Relaxed structures from a DFT study of Ta(HCl)NCl2 adsorbed on N-terminated ε-TaN(10-11)

They can include metastable forms and reference structures, such as a clean host or a free molecule. Learned potentials proposed many of the starting structures, and made any amorphous part.

A slab (Cl3HN49Ta49), relaxed in rev-vdW-DF2 with the first 56 atoms held:
102
Lattice="10.7408 0 0 0 10.4199 0 0 0 27.5" pbc="T T F"
N 3.712 1.023 6
N 9.083 3.628 6
N 3.712 6.233 6
N 9.083 8.838 6
Ta 5.541 0 6.553
Ta 0.17 2.605 6.553
Ta 5.541 5.21 6.553
Ta 0.17 7.815 6.553
Ta 2.224 0 6.961
N 7.594 0.559 6.961
Ta 7.594 2.605 6.961
N 2.224 3.164 6.961
Ta 2.224 5.21 6.961
N 7.594 5.769 6.961
Ta 7.594 7.815 6.961
N 2.224 8.374 6.961
Ta 9.648 0 7.369
Ta 4.277 2.605 7.369
Ta 9.648 5.21 7.369
Ta 4.277 7.815 7.369
N 0.735 1.023 7.922
N 6.106 3.628 7.922
N 0.735 6.233 7.922
N 6.106 8.838 7.922
N 5.292 1.023 8.447
N 10.662 3.628 8.447
N 5.292 6.233 8.447
N 10.662 8.838 8.447
Ta 7.12 0 9
Ta 1.75 2.605 9
Ta 7.12 5.21 9
Ta 1.75 7.815 9
Ta 3.803 0 9.408
N 9.174 0.559 9.408
Ta 9.174 2.605 9.408
N 3.803 3.164 9.408
Ta 3.803 5.21 9.408
N 9.174 5.769 9.408
Ta 9.174 7.815 9.408
N 3.803 8.374 9.408
Ta 0.486 0 9.816
Ta 5.857 2.605 9.816
Ta 0.486 5.21 9.816
Ta 5.857 7.815 9.816
N 2.315 1.023 10.369
N 7.685 3.628 10.369
N 2.315 6.233 10.369
N 7.685 8.838 10.369
N 6.872 1.023 10.894
N 1.501 3.628 10.894
N 6.872 6.233 10.894
N 1.501 8.838 10.894
Ta 8.7 0 11.447
Ta 3.33 2.605 11.447
Ta 8.7 5.21 11.447
Ta 3.33 7.815 11.447
Ta 0.027 2.582 11.849
N 5.389 3.162 11.849
N 0.007 5.762 11.849
N 5.381 8.376 11.842
N 0.02 0.54 11.866
Ta 5.395 5.2 11.857
Ta 0.012 7.805 11.859
Ta 5.389 10.415 11.863
Ta 2.084 0.015 12.278
Ta 7.452 2.606 12.261
Ta 2.058 5.201 12.264
Ta 7.438 7.799 12.287
N 3.902 1.036 12.806
N 9.289 3.619 12.788
N 3.885 6.217 12.784
N 9.258 8.829 12.824
N 8.418 0.996 13.331
N 3.053 3.615 13.338
N 8.435 6.206 13.356
N 3.021 8.814 13.352
Ta 4.988 2.637 13.917
Ta 10.348 5.205 13.928
Ta 4.897 7.807 13.87
Ta 10.373 10.417 13.939
Ta 1.466 7.772 14.242
Ta 6.878 0.017 14.266
N 1.655 0.604 14.329
Ta 1.5 2.607 14.27
N 7.031 3.193 14.312
Ta 6.904 5.193 14.276
N 1.631 5.759 14.339
N 6.948 8.382 14.347
Ta 9.103 2.631 14.596
Ta 3.717 5.225 14.596
Ta 9.07 7.792 14.712
Ta 3.756 10.415 14.668
N 5.421 1.048 15.116
N 0.033 8.778 15.132
N 0.004 3.57 15.164
N 5.398 6.205 15.256
N 4.615 8.867 15.701
Ta 6.112 7.768 16.32
Cl 8.492 8.051 17.13
Cl 6.115 10.272 18.127
Cl 5.502 6.821 18.39
H 6.24 9.557 19.204

A slab (Cl3HN49Ta49), relaxed in rev-vdW-DF2 with the first 56 atoms held:
102
Lattice="10.7408 0 0 0 10.4199 0 0 0 27.5" pbc="T T F"
N 3.712 1.023 6
N 9.083 3.628 6
N 3.712 6.233 6
N 9.083 8.838 6
Ta 5.541 0 6.553
Ta 0.17 2.605 6.553
Ta 5.541 5.21 6.553
Ta 0.17 7.815 6.553
Ta 2.224 0 6.961
N 7.594 0.559 6.961
Ta 7.594 2.605 6.961
N 2.224 3.164 6.961
Ta 2.224 5.21 6.961
N 7.594 5.769 6.961
Ta 7.594 7.815 6.961
N 2.224 8.374 6.961
Ta 9.648 0 7.369
Ta 4.277 2.605 7.369
Ta 9.648 5.21 7.369
Ta 4.277 7.815 7.369
N 0.735 1.023 7.922
N 6.106 3.628 7.922
N 0.735 6.233 7.922
N 6.106 8.838 7.922
N 5.292 1.023 8.447
N 10.662 3.628 8.447
N 5.292 6.233 8.447
N 10.662 8.838 8.447
Ta 7.12 0 9
Ta 1.75 2.605 9
Ta 7.12 5.21 9
Ta 1.75 7.815 9
Ta 3.803 0 9.408
N 9.174 0.559 9.408
Ta 9.174 2.605 9.408
N 3.803 3.164 9.408
Ta 3.803 5.21 9.408
N 9.174 5.769 9.408
Ta 9.174 7.815 9.408
N 3.803 8.374 9.408
Ta 0.486 0 9.816
Ta 5.857 2.605 9.816
Ta 0.486 5.21 9.816
Ta 5.857 7.815 9.816
N 2.315 1.023 10.369
N 7.685 3.628 10.369
N 2.315 6.233 10.369
N 7.685 8.838 10.369
N 6.872 1.023 10.894
N 1.501 3.628 10.894
N 6.872 6.233 10.894
N 1.501 8.838 10.894
Ta 8.7 0 11.447
Ta 3.33 2.605 11.447
Ta 8.7 5.21 11.447
Ta 3.33 7.815 11.447
Ta 0.022 2.586 11.841
N 0.012 5.765 11.844
N 5.39 8.379 11.833
Ta 5.38 0.001 11.861
N 0.018 0.546 11.864
N 5.384 3.163 11.863
Ta 5.4 5.199 11.859
Ta 0.021 7.81 11.868
Ta 2.073 0.005 12.272
Ta 7.436 2.606 12.268
Ta 2.06 5.211 12.265
Ta 7.444 7.811 12.275
N 3.886 1.038 12.81
N 9.276 3.613 12.781
N 3.897 6.229 12.785
N 9.262 8.837 12.805
N 8.414 1.002 13.321
N 3.044 3.618 13.341
N 8.434 6.184 13.308
N 3.057 8.816 13.355
Ta 4.968 2.632 13.94
Ta 10.356 5.189 13.904
Ta 4.94 7.852 13.862
Ta 10.346 10.405 13.947
Ta 6.839 0.064 14.265
N 1.591 0.608 14.269
Ta 1.494 2.602 14.256
N 7.019 3.174 14.34
N 1.633 5.776 14.339
Ta 1.501 7.792 14.323
Ta 6.966 5.181 14.38
N 7.002 8.451 14.412
Ta 9.102 2.613 14.588
Ta 3.714 5.261 14.574
Ta 9.107 7.734 14.662
Ta 3.708 10.397 14.684
N 5.357 1.008 15.158
N 0 3.58 15.151
N 10.704 8.761 15.177
N 5.323 6.271 15.312
N 8.025 6.369 15.928
Ta 6.542 7.489 16.236
Cl 2.722 9.223 16.562
Cl 7.805 9.725 17.481
Cl 5.742 7.435 18.486
H 7.087 9.216 18.48

A slab (Cl3HN49Ta49), relaxed in rev-vdW-DF2 with the first 56 atoms held:
102
Lattice="10.7408 0 0 0 10.4199 0 0 0 27.5" pbc="T T F"
N 3.712 1.023 6
N 9.083 3.628 6
N 3.712 6.233 6
N 9.083 8.838 6
Ta 5.541 0 6.553
Ta 0.17 2.605 6.553
Ta 5.541 5.21 6.553
Ta 0.17 7.815 6.553
Ta 2.224 0 6.961
N 7.594 0.559 6.961
Ta 7.594 2.605 6.961
N 2.224 3.164 6.961
Ta 2.224 5.21 6.961
N 7.594 5.769 6.961
Ta 7.594 7.815 6.961
N 2.224 8.374 6.961
Ta 9.648 0 7.369
Ta 4.277 2.605 7.369
Ta 9.648 5.21 7.369
Ta 4.277 7.815 7.369
N 0.735 1.023 7.922
N 6.106 3.628 7.922
N 0.735 6.233 7.922
N 6.106 8.838 7.922
N 5.292 1.023 8.447
N 10.662 3.628 8.447
N 5.292 6.233 8.447
N 10.662 8.838 8.447
Ta 7.12 0 9
Ta 1.75 2.605 9
Ta 7.12 5.21 9
Ta 1.75 7.815 9
Ta 3.803 0 9.408
N 9.174 0.559 9.408
Ta 9.174 2.605 9.408
N 3.803 3.164 9.408
Ta 3.803 5.21 9.408
N 9.174 5.769 9.408
Ta 9.174 7.815 9.408
N 3.803 8.374 9.408
Ta 0.486 0 9.816
Ta 5.857 2.605 9.816
Ta 0.486 5.21 9.816
Ta 5.857 7.815 9.816
N 2.315 1.023 10.369
N 7.685 3.628 10.369
N 2.315 6.233 10.369
N 7.685 8.838 10.369
N 6.872 1.023 10.894
N 1.501 3.628 10.894
N 6.872 6.233 10.894
N 1.501 8.838 10.894
Ta 8.7 0 11.447
Ta 3.33 2.605 11.447
Ta 8.7 5.21 11.447
Ta 3.33 7.815 11.447
N 0.008 0.561 11.849
Ta 0.017 2.599 11.857
N 5.387 3.152 11.863
Ta 5.394 5.194 11.851
N 0.01 5.762 11.855
Ta 0.02 7.804 11.862
N 5.381 8.37 11.856
Ta 5.382 10.413 11.854
Ta 2.054 0 12.268
Ta 7.44 2.609 12.273
Ta 2.071 5.205 12.258
Ta 7.445 7.815 12.268
N 3.893 1.021 12.806
N 9.266 3.626 12.798
N 3.908 6.227 12.786
N 9.284 8.846 12.826
N 3.055 3.616 13.319
N 8.406 6.209 13.348
N 3.043 8.812 13.345
N 8.392 0.99 13.362
Ta 10.322 0.024 13.908
Ta 4.978 2.619 13.938
Ta 10.333 5.205 13.926
Ta 4.961 7.828 13.93
N 1.599 0.61 14.295
Ta 1.52 2.629 14.258
N 7 3.198 14.332
Ta 6.871 5.21 14.273
N 1.638 5.762 14.312
Ta 1.535 7.76 14.252
N 6.962 8.416 14.263
Ta 6.825 10.4 14.26
Ta 3.696 0.045 14.617
Ta 3.73 5.247 14.593
Ta 9.055 2.618 14.665
Ta 9.062 7.814 14.664
N 0.027 3.583 15.136
N 5.348 0.97 15.171
N 5.376 6.2 15.157
N 0.11 8.774 15.261
N 9.57 0.979 15.821
Ta 9.95 9.813 16.71
Cl 8.35 8.022 17.121
Cl 1.431 10.131 17.627
Cl 9.448 0.269 19.227
H 0.034 0.386 19.159

A slab (Cl3HN49Ta49), relaxed in rev-vdW-DF2 with the first 56 atoms held:
102
Lattice="10.7408 0 0 0 10.4199 0 0 0 27.5" pbc="T T F"
N 3.712 1.023 6
N 9.083 3.628 6
N 3.712 6.233 6
N 9.083 8.838 6
Ta 5.541 0 6.553
Ta 0.17 2.605 6.553
Ta 5.541 5.21 6.553
Ta 0.17 7.815 6.553
Ta 2.224 0 6.961
N 7.594 0.559 6.961
Ta 7.594 2.605 6.961
N 2.224 3.164 6.961
Ta 2.224 5.21 6.961
N 7.594 5.769 6.961
Ta 7.594 7.815 6.961
N 2.224 8.374 6.961
Ta 9.648 0 7.369
Ta 4.277 2.605 7.369
Ta 9.648 5.21 7.369
Ta 4.277 7.815 7.369
N 0.735 1.023 7.922
N 6.106 3.628 7.922
N 0.735 6.233 7.922
N 6.106 8.838 7.922
N 5.292 1.023 8.447
N 10.662 3.628 8.447
N 5.292 6.233 8.447
N 10.662 8.838 8.447
Ta 7.12 0 9
Ta 1.75 2.605 9
Ta 7.12 5.21 9
Ta 1.75 7.815 9
Ta 3.803 0 9.408
N 9.174 0.559 9.408
Ta 9.174 2.605 9.408
N 3.803 3.164 9.408
Ta 3.803 5.21 9.408
N 9.174 5.769 9.408
Ta 9.174 7.815 9.408
N 3.803 8.374 9.408
Ta 0.486 0 9.816
Ta 5.857 2.605 9.816
Ta 0.486 5.21 9.816
Ta 5.857 7.815 9.816
N 2.315 1.023 10.369
N 7.685 3.628 10.369
N 2.315 6.233 10.369
N 7.685 8.838 10.369
N 6.872 1.023 10.894
N 1.501 3.628 10.894
N 6.872 6.233 10.894
N 1.501 8.838 10.894
Ta 8.7 0 11.447
Ta 3.33 2.605 11.447
Ta 8.7 5.21 11.447
Ta 3.33 7.815 11.447
N 0.008 5.771 11.848
N 0.01 0.552 11.855
Ta 0.02 2.594 11.861
N 5.381 3.161 11.856
Ta 5.382 5.203 11.855
Ta 0.017 7.809 11.857
N 5.387 8.362 11.863
Ta 5.394 10.404 11.851
Ta 7.446 2.605 12.269
Ta 2.055 5.21 12.268
Ta 7.44 7.819 12.273
Ta 2.071 10.415 12.258
N 3.908 1.017 12.786
N 9.284 3.636 12.826
N 3.893 6.231 12.807
N 9.266 8.836 12.799
N 8.406 0.999 13.348
N 3.043 3.603 13.345
N 3.055 8.826 13.319
N 8.392 6.199 13.362
Ta 4.961 2.618 13.93
Ta 10.322 5.234 13.908
Ta 4.978 7.829 13.938
Ta 10.333 10.415 13.927
Ta 6.871 0 14.273
N 1.638 0.551 14.312
Ta 1.536 2.55 14.251
N 6.962 3.206 14.264
Ta 6.825 5.191 14.26
N 1.599 5.82 14.294
Ta 1.52 7.839 14.258
N 7 8.407 14.332
Ta 3.73 0.037 14.593
Ta 3.695 5.255 14.617
Ta 9.063 2.604 14.664
Ta 9.055 7.828 14.665
N 0.027 8.793 15.136
N 5.376 0.99 15.157
N 5.348 6.18 15.171
N 0.111 3.563 15.259
N 9.573 6.189 15.822
Ta 9.956 4.604 16.71
Cl 8.352 2.816 17.122
Cl 1.444 4.926 17.614
Cl 9.473 5.472 19.232
H 0.058 5.59 19.152
